Relaxed point defects in TlSbO2 (C2/c)

Each is one defect in a periodic cell, named by the atoms that it adds and removes. Nearby atoms may have rearranged, and its site needn't be the most stable one. Unless it was free, the lattice is the bulk crystal's, which may come from another functional.

Tl in place of one O atom (O23Sb12Tl13, charge +1), loosely relaxed in r2SCAN+rVV10:
48
Lattice="0 -10.2684 0 4.6246 -5.1342 8.2554 -6.352 0 8.7688" pbc="T T T"
Tl -0.741 -3.68 1.17
O -0.623 -10.036 2.725
Sb 1.324 -6.178 3.117
O -0.282 -5.007 3.392
Tl 0.311 -1.772 4.162
O -2.334 -10.202 4.981
O 1.408 -5.68 5.206
Tl -0.268 -8.639 5.305
O 1.737 -10.395 5.369
Tl -3.876 -3.648 5.414
O -1.977 -5.488 5.494
Sb -0.211 -4.536 5.47
O 3.456 -10.013 7.217
Tl -1.809 -11.621 7.324
O -3.855 -9.98 7.297
Sb 1.783 -11.093 7.399
O -0.285 -5.292 7.403
O 0.133 -9.921 7.538
Tl 1.833 -6.724 7.542
Sb -2.06 -6.225 7.484
O 3.979 -5.061 7.525
O -3.604 -4.94 7.607
Sb 3.814 -14.179 9.2
O 1.823 -10.379 9.38
O 2.025 -4.818 9.421
Tl -0.091 -3.53 9.405
Tl -3.42 -8.532 9.539
O -1.989 -5.513 9.472
Sb 0.105 -9.323 9.577
Sb -3.568 -4.307 9.645
O -1.501 -10.531 9.71
O -5.168 -5.484 9.858
Tl -4.569 -11.227 10.544
Sb 2.124 -5.823 11.275
Tl 2.253 -11.788 11.473
O 0.237 -10.125 11.555
Tl -1.358 -6.683 11.637
O 0.421 -4.715 11.589
O -3.471 -4.937 11.702
Sb -1.47 -11.149 11.763
O -2.964 -9.788 11.911
Sb 0.591 -14.28 13.533
Tl -3.089 -3.602 13.74
O -1.37 -10.441 13.759
O -1.052 -5.249 13.807
Sb -2.966 -9.252 13.957
Sb -0.794 -6.069 15.612
Tl -0.973 -11.797 15.82

Tl in place of one O atom (O23Sb12Tl13, charge +3), loosely relaxed in r2SCAN+rVV10:
48
Lattice="0 -10.2684 0 4.6246 -5.1342 8.2554 -6.352 0 8.7688" pbc="T T T"
Tl -0.715 -3.581 1.119
O -0.644 -10.09 2.828
Sb 1.247 -6.126 3.182
O -0.336 -4.921 3.328
Tl 0.959 -11.883 3.697
O -2.275 -10.389 5.037
O 1.312 -5.454 5.218
Tl -0.31 -8.668 5.324
O 1.653 -10.405 5.418
O -2.032 -5.399 5.399
Sb -0.343 -4.313 5.356
Tl -3.912 -3.603 5.464
Tl -1.683 -11.766 7.161
O 3.424 -9.934 7.165
O -3.926 -10.361 7.256
Sb 1.772 -11.036 7.443
Sb -2.039 -6.199 7.363
O -0.412 -5.036 7.352
Tl 1.663 -6.602 7.503
O 0.088 -9.928 7.556
O -3.599 -4.971 7.617
O 4.221 -5.133 7.883
Sb 3.727 -14.199 9.384
O 1.823 -10.239 9.387
O -2.075 -5.81 9.488
O 1.972 -4.801 9.498
Tl -0.185 -3.526 9.508
Sb 0.056 -9.294 9.567
Sb -3.513 -4.453 9.67
Tl -3.852 -11.428 9.762
O -1.48 -10.599 9.79
Tl -3.425 -8.337 9.794
O -5.165 -5.53 9.88
Sb 2.124 -5.902 11.328
Tl 2.222 -11.69 11.447
O 0.258 -9.986 11.574
O -3.472 -4.979 11.739
O 0.435 -4.842 11.707
Tl -1.389 -6.667 11.771
Sb -1.351 -11.13 11.875
O -3.071 -10.036 11.94
Sb 0.661 -14.422 13.654
O -1.337 -10.3 13.788
O -1.203 -5.125 13.805
Tl -3.162 -3.591 13.806
Sb -3.052 -9.255 13.934
Sb -1.019 -6.225 15.439
Tl -1.022 -11.759 15.824

Tl in place of one O atom (O23Sb12Tl13, charge -1), loosely relaxed in r2SCAN+rVV10:
48
Lattice="0 -10.2684 0 4.6246 -5.1342 8.2554 -6.352 0 8.7688" pbc="T T T"
Sb -0.63 -9.434 1.126
Tl -0.793 -3.627 1.164
O -0.747 -9.993 3.224
Sb 1.166 -6.256 3.191
O -0.347 -4.935 3.346
Sb -2.391 -0.869 3.317
Tl 0.943 -11.843 3.66
O 1.318 -5.48 5.168
O -2.404 -10.425 5.335
O 1.769 -10.301 5.306
Tl -0.387 -8.651 5.349
Sb -0.313 -4.337 5.386
O -1.979 -5.453 5.538
Tl -3.932 -3.649 5.589
O 3.45 -9.907 7.192
O 3.765 -4.857 7.245
Sb 1.827 -11.073 7.315
Tl -1.716 -11.723 7.381
O -4.108 -9.944 7.384
Tl 1.867 -6.704 7.375
O -0.245 -5.093 7.376
O 0.191 -9.922 7.492
Sb -1.9 -6.219 7.513
O -3.59 -5.126 7.711
O 1.831 -10.466 9.346
Sb 0.244 -9.227 9.524
O -1.873 -5.542 9.525
O 2.287 -5.396 9.542
Tl 0.214 -3.642 9.453
Tl -3.571 -8.566 9.605
Tl -3.943 -11.723 9.743
O -1.453 -10.285 9.66
Sb -3.584 -4.531 9.737
O -5.217 -5.671 9.903
Tl 2.21 -11.839 11.471
O 0.278 -9.897 11.529
Sb -1.431 -10.973 11.719
Tl -1.262 -6.739 11.689
O -3.469 -5.241 11.712
O 0.673 -4.76 11.651
O -2.867 -9.577 11.898
Sb 0.626 -14.327 13.675
O -1.053 -5.19 13.694
Tl -3.07 -3.655 13.743
O -1.363 -10.335 13.771
Sb -2.956 -9.115 13.931
Sb -1.08 -6.086 15.575
Tl -1.067 -11.839 15.81

Tl in place of one O atom (O23Sb12Tl13, charge +2, atomic moments summing to 0.4 μB), loosely relaxed in r2SCAN+rVV10:
48
Lattice="0 -10.2684 0 4.6246 -5.1342 8.2554 -6.352 0 8.7688" pbc="T T T"
Tl -0.761 -3.618 1.12
O -0.599 -10.075 2.809
Sb 1.299 -6.072 3.193
O -0.328 -4.927 3.336
Tl 0.917 -11.919 3.731
O -2.248 -10.323 5.048
O 1.339 -5.411 5.219
Tl -0.305 -8.634 5.301
O 1.647 -10.385 5.405
O -2.017 -5.4 5.422
Sb -0.339 -4.301 5.365
Tl -3.921 -3.625 5.444
Tl -1.719 -11.742 7.186
O -3.94 -10.341 7.231
O 3.403 -9.999 7.191
O -0.379 -5.017 7.347
Sb 1.719 -11.066 7.427
Sb -2.018 -6.171 7.407
Tl 1.696 -6.614 7.506
O 0.068 -9.9 7.554
O -3.6 -4.956 7.609
O 4.085 -5.142 7.708
Sb 3.777 -14.214 9.309
O 1.78 -10.309 9.389
O -2.026 -5.646 9.485
O 2.023 -4.901 9.511
Tl -0.105 -3.553 9.519
Sb 0.028 -9.323 9.582
Sb -3.537 -4.37 9.649
Tl -3.948 -11.312 9.821
O -1.492 -10.652 9.787
Tl -3.556 -8.298 9.89
O -5.146 -5.517 9.882
Sb 2.201 -5.925 11.342
Tl 2.248 -11.736 11.453
O 0.241 -10.047 11.589
Tl -1.366 -6.687 11.703
O -3.472 -4.868 11.723
O 0.466 -4.906 11.696
Sb -1.387 -11.155 11.877
O -3.037 -9.966 11.952
Sb 0.634 -14.433 13.622
O -1.347 -10.351 13.816
O -1.199 -5.21 13.769
Tl -3.115 -3.588 13.857
Sb -3.032 -9.269 13.965
Sb -1.01 -6.261 15.437
Tl -1.002 -11.792 15.842

Tl in place of one O atom (O23Sb12Tl13, charge -2, atomic moments summing to 0.4 μB), loosely relaxed in r2SCAN+rVV10:
48
Lattice="0 -10.2684 0 4.6246 -5.1342 8.2554 -6.352 0 8.7688" pbc="T T T"
Sb -0.629 -9.444 1.061
Tl -0.749 -3.574 1.141
O -0.746 -10.01 3.188
Sb 1.19 -6.195 3.162
O -0.367 -4.917 3.313
Tl 0.857 -11.96 3.718
O 1.288 -5.437 5.147
O -2.447 -10.388 5.323
O 1.8 -10.328 5.276
Tl -0.332 -8.651 5.29
Sb -0.396 -4.368 5.374
O -1.988 -5.596 5.466
Tl -3.909 -3.663 5.608
O 3.437 -9.943 7.21
O 3.67 -4.704 7.154
Sb 1.799 -11.094 7.301
Tl -1.785 -11.683 7.426
O -4.144 -9.826 7.425
Tl 1.859 -6.672 7.351
O -0.312 -5.178 7.365
O 0.228 -9.865 7.477
Sb -1.929 -6.352 7.459
O -3.51 -5.127 7.701
O 1.802 -10.55 9.343
Tl 0.125 -3.654 9.425
Sb 0.302 -9.218 9.532
O -1.905 -5.852 9.535
O 2.208 -5.26 9.517
O -1.413 -10.254 9.661
Tl -3.525 -8.558 9.671
Sb -3.404 -4.537 9.74
Tl -3.95 -1.538 9.835
O -5.15 -5.514 9.906
Tl 2.242 -11.917 11.419
O 0.308 -9.917 11.544
Sb 2.187 -5.941 11.545
O 0.633 -4.684 11.644
Sb -1.398 -10.992 11.711
O -3.41 -5.222 11.74
Tl -1.23 -6.79 11.784
O -2.816 -9.58 11.908
Sb 0.599 -14.276 13.691
O -1.047 -5.17 13.731
Tl -3.056 -3.566 13.711
O -1.346 -10.392 13.782
Sb -2.921 -9.149 13.951
Sb -1.122 -5.962 15.687
Tl -1.056 -11.841 15.894

Tl in place of one Sb atom (O24Sb11Tl13, charge -2), loosely relaxed in r2SCAN+rVV10:
48
Lattice="0 -10.2684 0 4.6246 -5.1342 8.2554 -6.352 0 8.7688" pbc="T T T"
Tl -0.793 -8.91 1.106
Tl 1.208 -11.734 2.976
Sb 1.282 -6.069 3.1
O -0.724 -10.24 3.215
O -0.379 -4.934 3.264
O 1.31 -5.391 5.101
Tl -0.383 -8.867 5.215
O -2.384 -10.555 5.306
O 1.712 -10.481 5.346
Sb -0.301 -4.217 5.278
Sb -3.958 -9.355 5.487
O -1.969 -5.322 5.471
O 3.428 -10.115 7.189
O 3.768 -5.059 7.235
Sb 1.74 -11.208 7.334
O -0.244 -4.877 7.287
Tl -1.941 -11.773 7.477
O 0.08 -10.073 7.505
O -3.877 -10.006 7.48
Tl 1.858 -6.591 7.466
Sb -1.867 -6.032 7.487
Tl -5.502 -6.663 7.68
O -3.491 -4.868 7.701
Sb -5.514 -0.919 7.769
O 1.781 -10.487 9.338
Tl 3.81 -8.769 9.35
Sb 0.119 -9.358 9.506
O -1.798 -5.39 9.513
Tl 0.246 -3.648 9.532
O 1.959 -5.358 9.551
O -5.291 -10.521 9.656
O -1.539 -10.479 9.696
Tl -3.596 -8.783 9.689
Sb -3.421 -4.223 9.73
O -5.11 -5.308 9.874
Sb 2.181 -6.058 11.428
Tl 2.223 -11.793 11.54
O 0.188 -10.059 11.519
Sb -1.472 -11.172 11.707
Tl -1.336 -6.634 11.738
O -3.381 -4.977 11.717
O 0.584 -4.825 11.738
O -3.055 -9.966 11.931
O -1.37 -10.52 13.741
Tl 0.632 -8.742 13.74
O -0.95 -5.364 13.9
Sb -2.994 -9.355 13.953
Tl -2.964 -3.725 14.002

Tl in place of one Sb atom (O24Sb11Tl13, charge -1, atomic moments summing to 0.8 μB), loosely relaxed in r2SCAN+rVV10:
48
Lattice="0 -10.2684 0 4.6246 -5.1342 8.2554 -6.352 0 8.7688" pbc="T T T"
Tl -0.79 -8.969 1.105
Tl 1.224 -11.722 2.985
Sb 1.264 -6.064 3.084
O -0.715 -10.211 3.203
O -0.392 -4.931 3.264
O 1.311 -5.391 5.088
Tl -0.359 -8.853 5.241
O -2.37 -10.533 5.29
Sb -0.308 -4.224 5.279
O 1.714 -10.49 5.352
Sb -3.962 -9.353 5.482
O -1.97 -5.335 5.467
O 3.431 -10.111 7.188
Sb 1.749 -11.209 7.342
O 3.753 -5.052 7.253
O -0.248 -4.893 7.285
Tl -1.926 -11.78 7.482
O 0.086 -10.085 7.519
O -3.863 -10.003 7.47
Tl 1.836 -6.589 7.462
Sb -1.876 -6.048 7.483
Tl -5.525 -6.657 7.691
O -3.515 -4.901 7.695
Sb -5.511 -0.889 7.764
O 1.801 -10.483 9.34
Tl 3.809 -8.758 9.346
Sb 0.132 -9.367 9.518
O -1.803 -5.39 9.503
Tl 0.2 -3.64 9.528
O -5.281 -10.482 9.649
O 1.965 -5.328 9.558
O -1.529 -10.484 9.709
Tl -3.548 -8.768 9.693
Sb -3.43 -4.226 9.713
O -5.127 -5.297 9.869
Sb 2.189 -6.028 11.438
Tl 2.236 -11.795 11.531
O 0.207 -10.082 11.524
Sb -1.462 -11.184 11.718
Tl -1.36 -6.648 11.735
O -3.396 -4.981 11.702
O 0.561 -4.846 11.743
O -3.056 -9.986 11.938
O -1.357 -10.51 13.746
Tl 0.64 -8.755 13.734
O -0.956 -5.36 13.92
Sb -2.992 -9.358 13.955
Tl -2.982 -3.723 13.978

Sb in place of one O atom (O23Sb13Tl12, charge +1), loosely relaxed in r2SCAN+rVV10:
48
Lattice="0 -10.2684 0 4.6246 -5.1342 8.2554 -6.352 0 8.7688" pbc="T T T"
Sb -0.664 -9.521 0.991
O -0.66 -10.151 3.124
Sb 1.249 -6.064 3.087
Tl -2.305 -6.704 3.306
O -0.353 -4.861 3.291
Tl 1.188 -11.78 3.551
O 1.315 -5.421 5.11
Sb -0.28 -4.229 5.299
O -2.361 -10.563 5.359
O 1.712 -10.513 5.394
Sb -3.899 -9.295 5.446
Tl -0.323 -8.768 5.385
O -1.954 -5.312 5.483
Tl -3.911 -3.635 5.488
O 3.432 -10.123 7.241
O 3.693 -5.008 7.157
O -0.232 -4.9 7.307
Sb 1.783 -11.241 7.436
O -4.285 -10.43 7.42
Tl 1.661 -6.677 7.37
Tl -1.788 -11.787 7.531
Sb -1.876 -6.046 7.488
O 0.199 -10.018 7.6
Tl -5.508 -6.615 7.708
O -3.466 -4.857 7.731
Sb -4.669 -11.26 9.423
O 1.837 -10.627 9.432
Tl 3.8 -8.734 9.384
O -1.76 -5.451 9.526
O 2.219 -5.347 9.499
Tl 0.197 -3.572 9.495
Sb 0.299 -9.342 9.62
O -1.459 -10.298 9.772
Sb -3.374 -4.248 9.768
Tl -3.352 -8.572 9.897
O -5.104 -5.274 9.882
Sb 2.248 -6.026 11.512
O 0.296 -10.099 11.612
Tl -1.326 -6.653 11.6
O -3.376 -5.048 11.743
O 0.78 -4.674 11.705
Sb -1.447 -11.084 11.759
O -2.998 -9.819 12.002
O -1.078 -5.063 13.553
O -1.352 -10.434 13.798
Tl -3.086 -3.543 13.856
Sb -3.006 -9.316 14.03
Sb -1.358 -6.305 15.162

Sb in place of one O atom (O23Sb13Tl12, charge +3), loosely relaxed in r2SCAN+rVV10:
48
Lattice="0 -10.2684 0 4.6246 -5.1342 8.2554 -6.352 0 8.7688" pbc="T T T"
Sb -0.521 -9.757 1.153
O -0.673 -10.399 3.203
Sb 1.279 -6.012 3.171
O -0.419 -4.971 3.364
Tl 1.065 -12.015 3.822
O 1.361 -5.285 5.152
O -2.463 -10.433 5.303
O 1.695 -10.345 5.328
Tl -0.354 -8.714 5.308
Sb -0.349 -4.233 5.322
O -2.062 -5.269 5.526
O 3.418 -9.912 7.172
O -0.28 -4.885 7.299
Tl -1.688 -11.736 7.366
Sb 1.799 -11.073 7.354
Tl 1.628 -6.679 7.352
O 3.908 -5.212 7.394
O 0.19 -9.891 7.523
Sb -2.001 -5.903 7.511
O -3.697 -4.78 7.671
O -4.137 -10.964 7.863
O 1.802 -10.532 9.374
Tl 3.698 -8.744 9.445
Tl 0.25 -3.442 9.374
O 2.27 -5.381 9.548
O -1.938 -5.029 9.464
Sb 0.247 -9.254 9.55
Sb -3.726 -4.198 9.642
O -1.5 -10.23 9.673
Tl -3.401 -8.452 9.74
Sb -4.197 -11.522 9.832
O -5.261 -5.406 9.893
Tl 2.218 -11.772 11.54
O 0.257 -10.009 11.535
Tl -1.444 -6.464 11.487
Sb 2.137 -6.104 11.51
O -3.529 -4.722 11.636
O 0.61 -4.718 11.593
Sb -1.485 -11.01 11.682
O -3.041 -9.721 11.872
Sb 0.611 -14.376 13.484
Tl 0.631 -8.719 13.629
O -1.415 -10.371 13.708
O -0.951 -5.355 13.776
Sb -3.022 -9.196 13.909
Tl -3.011 -3.617 14.032
Sb -1.213 -6.537 15.362
Tl -1.027 -11.717 15.857

Sb in place of one O atom (O23Sb13Tl12, charge +5), loosely relaxed in r2SCAN+rVV10:
48
Lattice="0 -10.2684 0 4.6246 -5.1342 8.2554 -6.352 0 8.7688" pbc="T T T"
Tl -0.762 -3.577 1.128
O -0.692 -10.26 2.848
Sb 1.399 -6.05 3.243
O -0.255 -4.954 3.343
Tl 1.023 -1.777 3.6
O -2.371 -10.477 5.045
Tl -0.283 -8.785 5.299
O 1.393 -5.437 5.252
Sb -0.286 -4.302 5.343
O 1.711 -10.505 5.403
O -2.035 -5.32 5.353
Tl -1.709 -1.699 7.025
O 3.461 -10.003 7.172
Sb -2.109 -6.05 7.31
O -0.389 -5.057 7.305
Sb 1.792 -11.133 7.438
O 0.021 -10.144 7.522
Tl 1.62 -6.674 7.492
O -3.545 -4.699 7.625
O -3.818 -10.607 7.828
O 4.221 -5.295 7.865
O 1.771 -10.229 9.332
Sb 3.793 -14.358 9.384
O 1.993 -4.867 9.432
Tl -0.078 -3.467 9.368
Sb -0.063 -9.436 9.479
O -2.113 -5.698 9.496
Tl -3.526 -7.768 9.635
O -1.666 -10.892 9.72
Sb -3.48 -4.258 9.707
Sb -3.608 -10.758 9.902
O -5.019 -5.492 9.902
Sb 2.04 -5.93 11.272
Tl 2.356 -11.695 11.379
O 0.169 -10.136 11.448
O 0.479 -4.639 11.621
Tl -1.369 -6.6 11.788
O -3.4 -4.8 11.793
O -2.927 -10.257 11.91
Sb -1.238 -11.371 12.024
Sb 0.726 -14.358 13.52
Tl 0.714 -8.715 13.58
O -1.291 -10.448 13.831
Sb -3.003 -9.36 13.967
O -0.892 -5.226 13.961
Tl -3.066 -3.66 14.017
Sb -0.89 -6.383 15.565
Tl -1.005 -11.7 15.885

Sb in place of one O atom (O23Sb13Tl12, charge +2, atomic moments summing to 0.6 μB), loosely relaxed in r2SCAN+rVV10:
48
Lattice="0 -10.2684 0 4.6246 -5.1342 8.2554 -6.352 0 8.7688" pbc="T T T"
Sb -0.727 -9.579 1.033
O -0.733 -10.271 3.141
Sb 1.303 -6.024 3.103
O -0.41 -4.98 3.317
Tl 1.013 -11.965 3.816
O 1.355 -5.319 5.097
O -2.454 -10.48 5.346
Tl -0.351 -8.726 5.302
Sb -0.358 -4.282 5.29
O 1.736 -10.335 5.351
O -2.033 -5.367 5.489
O 3.434 -10.003 7.244
Tl 1.626 -6.716 7.308
O 3.754 -5.096 7.253
O -0.262 -4.947 7.263
Sb 1.777 -11.118 7.37
Tl -1.789 -11.732 7.479
O 0.172 -9.927 7.541
Sb -1.947 -6.028 7.492
O -3.591 -4.888 7.685
O -4.226 -10.656 7.793
O 1.79 -10.573 9.384
Tl 3.755 -8.755 9.437
Tl 0.198 -3.525 9.363
O 2.165 -5.427 9.497
O -1.822 -5.268 9.466
Sb 0.242 -9.295 9.572
O -1.522 -10.247 9.681
Sb -3.506 -4.18 9.671
Sb -4.577 -11.146 9.789
Tl -3.375 -8.424 9.804
O -5.169 -5.274 9.897
Tl 2.236 -11.826 11.511
Tl -1.368 -6.567 11.535
Sb 2.141 -6.068 11.493
O 0.233 -10.086 11.551
O 0.677 -4.652 11.631
Sb -1.54 -11.009 11.695
O -3.401 -4.864 11.675
O -2.906 -9.568 11.964
Sb 0.656 -14.375 13.552
Tl 0.657 -8.799 13.694
O -0.972 -5.284 13.719
O -1.402 -10.463 13.775
Tl -3.023 -3.582 13.92
Sb -2.951 -9.217 14.011
Sb -1.259 -6.405 15.353
Tl -0.978 -11.746 15.951

Sb in place of one O atom (O23Sb13Tl12, charge +4, atomic moments summing to 0.6 μB), loosely relaxed in r2SCAN+rVV10:
48
Lattice="0 -10.2684 0 4.6246 -5.1342 8.2554 -6.352 0 8.7688" pbc="T T T"
Tl -0.771 -3.544 1.132
O -0.723 -10.237 2.877
Sb 1.362 -6.057 3.199
O -0.281 -4.932 3.31
Tl 1.01 -12.019 3.605
O -2.37 -10.569 5.134
O 1.365 -5.424 5.213
Sb -0.287 -4.26 5.31
Sb -3.894 -9.322 5.429
Tl -0.344 -8.806 5.355
O -2.007 -5.313 5.4
O 1.649 -10.486 5.458
O 3.449 -9.954 7.16
Tl -1.78 -1.775 7.155
O -0.314 -4.915 7.292
Sb -2.012 -5.949 7.409
Sb 1.796 -11.11 7.478
Tl 1.602 -6.646 7.479
O -0.045 -10.226 7.572
O -3.589 -4.741 7.625
O -3.907 -10.58 7.714
O 4.141 -5.315 7.816
O 1.76 -10.145 9.33
Sb 3.765 -14.381 9.371
Tl -0.036 -3.414 9.446
Sb -0.125 -9.414 9.468
O -1.911 -5.326 9.48
O 1.97 -4.923 9.46
Tl -3.492 -7.731 9.552
O -1.837 -10.785 9.743
Sb -3.532 -4.177 9.694
Sb -3.828 -10.66 9.883
O -5.032 -5.487 9.882
Sb 2.029 -5.941 11.33
Tl 2.313 -11.676 11.397
O 0.079 -10.176 11.392
Tl -1.381 -6.527 11.665
O 0.548 -4.596 11.717
O -3.419 -4.823 11.768
Sb -1.401 -11.373 11.915
O -3.109 -10.283 11.931
Tl 0.674 -8.772 13.544
O -1.372 -10.446 13.75
Sb -3.064 -9.349 13.941
O -0.961 -5.301 13.915
Tl -3.076 -3.675 13.972
Sb -0.955 -6.434 15.546
Tl -1.012 -11.672 15.835

Sb in place of one Tl atom (O24Sb13Tl11, charge +2), loosely relaxed in r2SCAN+rVV10:
48
Lattice="0 -10.2684 0 4.6246 -5.1342 8.2554 -6.352 0 8.7688" pbc="T T T"
Sb -0.789 -9.387 1.103
Sb 1.087 -6.113 3.043
Tl 1.268 -11.787 3.07
O -0.706 -10.09 3.13
O -0.44 -4.768 3.092
Sb -2.355 -0.963 3.289
Tl -2.415 -6.756 3.461
O 1.165 -5.488 4.994
O -2.308 -10.583 5.327
Tl -0.327 -8.892 5.375
Sb -0.294 -4.179 5.367
O 1.856 -10.558 5.46
Sb -3.952 -9.432 5.493
O -1.925 -5.309 5.527
O 3.753 -4.908 7.319
O -0.168 -4.836 7.323
Sb 1.949 -11.236 7.395
O 3.505 -9.925 7.366
Tl 1.808 -6.66 7.373
O -3.931 -10.133 7.491
Sb -1.787 -6.037 7.549
Tl -1.916 -11.794 7.574
O 0.273 -10.228 7.733
O -3.569 -5.073 7.722
Sb 3.827 -9.189 9.353
O 2.171 -10.367 9.484
O 2.189 -5.382 9.545
O -1.778 -5.228 9.489
Sb 0.222 -9.365 9.607
Tl -3.576 -8.73 9.627
Sb -3.537 -4.23 9.618
Tl 0.217 -3.596 9.586
O -5.531 -10.566 9.661
O -1.56 -10.32 9.716
O -5.48 -5.219 9.73
O 0.253 -10.247 11.484
O -3.581 -5.112 11.491
Sb -1.555 -11.158 11.648
Tl -1.375 -6.644 11.657
O 0.635 -4.943 11.736
O -3.125 -9.901 11.898
O -1.41 -10.489 13.689
Tl 0.643 -8.811 13.737
Tl -3.015 -3.744 13.847
Sb -2.994 -9.297 13.868
O -1.017 -5.382 13.886
Tl -0.868 -11.889 15.752
Sb -0.982 -6.096 15.907
